Relaxed structures from a DFT study of Tl substituting for Au at the Σ7 (321)[-111] symmetric tilt grain boundary in fcc Au; one Tl atom per 0.32 nm² of boundary, pulled along its normal at 0 K with the lateral lattice held, 44-site bicrystal 5.1 Å across at its narrowest with boundaries 12 Å apart

They can include metastable forms, forms that only their symmetry keeps from distorting, and reference structures, such as a clean host or a free molecule. Many lattices were held, and may come from another functional. Learned potentials proposed many of the starting structures, and made any amorphous part.

A periodic cell (44 Au atoms), relaxed in RPBE with the lattice held, which leaves a tensile stress of 5.2 GPa along z:
44
Lattice="4.8478 4.5347 0 -2.4239 4.5347 0 0 0 26.7992" pbc="T T T"
Au 4.173 5.591 0.597
Au 1.849 7.28 1.269
Au 1.793 4.32 1.724
Au -0.609 5.936 2.182
Au -0.549 3.056 2.891
Au 4.307 4.691 3.486
Au 1.854 6.287 4.11
Au 1.849 3.375 4.628
Au -0.575 5.007 5.238
Au -0.587 2.087 5.843
Au 1.824 8.259 6.398
Au 1.811 5.335 7
Au 1.797 2.438 7.556
Au -0.638 4.052 8.162
Au 4.208 5.684 8.772
Au 1.779 7.306 9.288
Au 1.752 4.367 9.914
Au -0.666 6.003 10.508
Au -0.604 3.124 11.217
Au 4.267 4.74 11.682
Au 1.785 6.314 12.126
Au 1.884 3.468 12.804
Au -1.748 3.463 13.995
Au 0.575 1.774 14.671
Au 0.631 4.734 15.125
Au 3.032 3.12 15.579
Au 2.971 6 16.291
Au -1.885 4.363 16.885
Au 0.566 2.766 17.512
Au 0.573 5.68 18.029
Au 2.997 4.049 18.637
Au 3.008 6.969 19.244
Au 0.598 0.798 19.799
Au 0.611 3.723 20.401
Au 0.625 6.621 20.955
Au 3.059 5.004 21.563
Au -1.786 3.372 22.173
Au 0.642 1.75 22.688
Au 0.669 4.69 23.314
Au 3.087 3.053 23.907
Au 3.023 5.931 24.618
Au -1.845 4.316 25.079
Au 0.635 2.741 25.524
Au 0.534 5.587 26.205

A periodic cell (44 Au atoms), relaxed in RPBE with the lattice held, which leaves a tensile stress of 6.7 GPa along z:
44
Lattice="4.8478 4.5347 0 -2.4239 4.5347 0 0 0 27.5577" pbc="T T T"
Au 4.138 5.563 0.557
Au 1.793 7.255 1.407
Au 1.785 4.366 1.858
Au -0.687 5.93 2.197
Au -0.56 3.064 2.999
Au 4.307 4.705 3.591
Au 1.861 6.307 4.29
Au 1.844 3.384 4.773
Au -0.579 5.013 5.402
Au -0.574 2.088 6.014
Au 1.823 8.261 6.585
Au 1.808 5.334 7.193
Au 1.782 2.439 7.768
Au -0.638 4.046 8.379
Au 4.211 5.675 9.004
Au 1.772 7.287 9.491
Au 1.748 4.356 10.191
Au -0.657 5.996 10.781
Au -0.53 3.13 11.583
Au 4.269 4.694 11.921
Au 1.838 6.34 12.372
Au 1.916 3.496 13.223
Au -1.723 3.498 14.336
Au 0.623 1.808 15.186
Au 0.629 4.699 15.634
Au 3.101 3.13 15.976
Au 2.974 5.998 16.778
Au -1.892 4.356 17.368
Au 0.555 2.752 18.069
Au 0.57 5.672 18.554
Au 2.995 4.045 19.178
Au 2.989 6.97 19.792
Au 0.592 0.798 20.366
Au 0.609 3.725 20.973
Au 0.634 6.621 21.547
Au 3.053 5.014 22.159
Au -1.793 3.385 22.784
Au 0.645 1.772 23.272
Au 0.67 4.703 23.97
Au 3.076 3.061 24.56
Au 2.949 5.928 25.36
Au -1.849 4.364 25.702
Au 0.581 2.718 26.153
Au 0.504 5.563 27.002

A periodic cell (44 Au atoms), relaxed in RPBE with the lattice held, which leaves a tensile stress of 7.2 GPa along z:
44
Lattice="4.8478 4.5347 0 -2.4239 4.5347 0 0 0 28.3161" pbc="T T T"
Au 4.02 5.581 0.484
Au 1.679 7.292 1.555
Au 1.725 4.445 1.976
Au -0.853 5.958 2.136
Au -0.608 3.131 3.125
Au 4.273 4.761 3.718
Au 1.856 6.374 4.462
Au 1.825 3.444 4.918
Au -0.587 5.062 5.564
Au -0.564 2.112 6.172
Au 1.818 8.27 6.777
Au 1.805 5.329 7.374
Au 1.762 2.419 7.978
Au -0.638 4.003 8.585
Au 4.222 5.622 9.233
Au 1.767 7.226 9.687
Au 1.776 4.306 10.434
Au -0.616 5.934 11.024
Au -0.366 3.109 12.016
Au 4.324 4.619 12.177
Au 1.948 6.309 12.596
Au 2.027 3.485 13.675
Au -1.607 3.486 14.641
Au 0.736 1.774 15.72
Au 0.689 4.619 16.138
Au 3.27 3.106 16.298
Au 3.02 5.931 17.292
Au -1.86 4.303 17.881
Au 0.551 2.687 18.628
Au 0.584 5.618 19.083
Au 2.996 4.001 19.73
Au 2.971 6.948 20.339
Au 0.588 0.791 20.944
Au 0.603 3.73 21.538
Au 0.644 6.643 22.142
Au 3.045 5.057 22.754
Au -1.813 3.439 23.396
Au 0.643 1.836 23.855
Au 0.636 4.757 24.598
Au 3.028 3.128 25.191
Au 2.79 5.958 26.163
Au -1.908 4.445 26.337
Au 0.47 2.756 26.764
Au 0.395 5.584 27.825

A periodic cell (44 Au atoms), relaxed in RPBE with the lattice held, which leaves a tensile stress of 7.2 GPa along z:
44
Lattice="4.8478 4.5347 0 -2.4239 4.5347 0 0 0 28.6954" pbc="T T T"
Au 3.976 5.528 0.433
Au 1.619 7.299 1.634
Au 1.692 4.467 2.019
Au 1.485 1.422 2.113
Au -0.62 3.166 3.218
Au 4.252 4.787 3.778
Au 1.859 6.41 4.543
Au 1.827 3.481 5.006
Au -0.583 5.088 5.655
Au -0.552 2.126 6.247
Au 1.823 8.275 6.873
Au 1.812 5.332 7.462
Au 1.762 2.408 8.084
Au -0.631 3.981 8.678
Au 4.23 5.592 9.331
Au 1.773 7.197 9.791
Au 1.806 4.287 10.555
Au -0.599 5.905 11.11
Au -0.279 3.116 12.208
Au 4.355 4.605 12.312
Au 2.013 6.311 12.702
Au 2.059 3.557 13.918
Au -1.554 3.562 14.766
Au 0.809 1.771 16.004
Au 0.726 4.6 16.383
Au 0.949 7.647 16.459
Au 3.035 5.891 17.596
Au -1.834 4.274 18.14
Au 0.554 2.648 18.914
Au 0.587 5.575 19.371
Au 2.997 3.967 20.025
Au 2.965 6.927 20.618
Au 0.59 0.778 21.242
Au 0.6 3.722 21.831
Au 0.648 6.644 22.451
Au 3.043 5.071 23.052
Au -1.819 3.462 23.696
Au 0.638 1.857 24.16
Au 0.613 4.769 24.919
Au 3.013 3.15 25.486
Au 2.711 5.95 26.555
Au -1.934 4.458 26.672
Au 0.415 2.756 27.074
Au 0.356 5.538 28.249
